Relaxed surfaces of Ni12Te20GaCl3 (C2/m)

Miller indices refer to the conventional cell with roughly a = 13.4 Å, b = 7.7 Å, c = 33.5 Å, beta = 101.5°. A slab's termination, or an adsorbate's site, needn't be the most stable one. Unless it was free, the lattice is the bulk crystal's, which may come from another functional.

A (001) slab (6 Cl, 2 Ga, 24 Ni and 40 Te atoms), relaxed in r2SCAN+rVV10:
72
Lattice="7.7059 0 0 -3.8529 6.6867 0 0 0 44.3265" pbc="T T F"
Cl 0 3.148 7.077
Cl -2.022 6.669 7.105
Cl 2.022 6.669 7.105
Ga 0 1.041 7.504
Te 0 1.05 10.244
Te 3.853 1.059 10.168
Te -1.932 4.386 10.159
Te 1.932 4.386 10.159
Ni 1.965 2.187 11.489
Ni 5.74 2.187 11.489
Ni 0 5.507 11.452
Ni 3.853 5.464 11.475
Te 0 3.27 12.785
Te 3.853 3.289 12.767
Te -1.94 6.627 12.787
Te 1.94 6.627 12.787
Ni 0 5.506 14.145
Te 0 1.063 15.477
Te 3.853 1.086 15.531
Te -1.957 4.383 15.505
Te 1.957 4.383 15.505
Ni 1.869 2.173 16.827
Ni 5.837 2.173 16.827
Ni 0 5.48 16.839
Ni 3.853 5.557 16.801
Te 3.853 3.265 18.105
Te 0 3.295 18.182
Te -1.894 6.648 18.15
Te 1.894 6.648 18.15
Ni 3.853 5.519 19.491
Te 3.853 1.048 20.824
Te -1.896 4.384 20.843
Te 1.896 4.384 20.843
Te 0 1.085 20.869
Ni 0 5.548 22.148
Ni 1.982 2.172 22.163
Ni 5.724 2.172 22.163
Ni 3.853 5.483 22.179
Te 0 3.26 23.457
Te 3.853 3.297 23.503
Te -1.957 6.647 23.484
Te 1.957 6.647 23.484
Ni 0 5.512 24.836
Te 0 1.05 26.144
Te 3.853 1.079 26.221
Te -1.959 4.383 26.176
Te 1.959 4.383 26.176
Ni 1.869 2.171 27.5
Ni 5.837 2.171 27.5
Ni 0 5.474 27.526
Ni 3.853 5.551 27.487
Te 0 3.282 28.849
Te 3.853 3.259 28.796
Te -1.896 6.648 28.822
Te 1.896 6.648 28.822
Ni 3.853 5.525 30.182
Te 0 1.074 31.542
Te -1.913 4.404 31.539
Te 1.913 4.404 31.539
Te 3.853 1.056 31.56
Ni 1.965 2.158 32.838
Ni 5.74 2.158 32.838
Ni 3.853 5.524 32.875
Ni 0 5.567 32.851
Te 0 3.295 34.083
Te 3.853 3.285 34.158
Te -1.921 6.645 34.167
Te 1.921 6.645 34.167
Ga 0 3.303 36.822
Cl 0 1.196 37.25
Cl -1.831 4.362 37.221
Cl 1.831 4.362 37.221
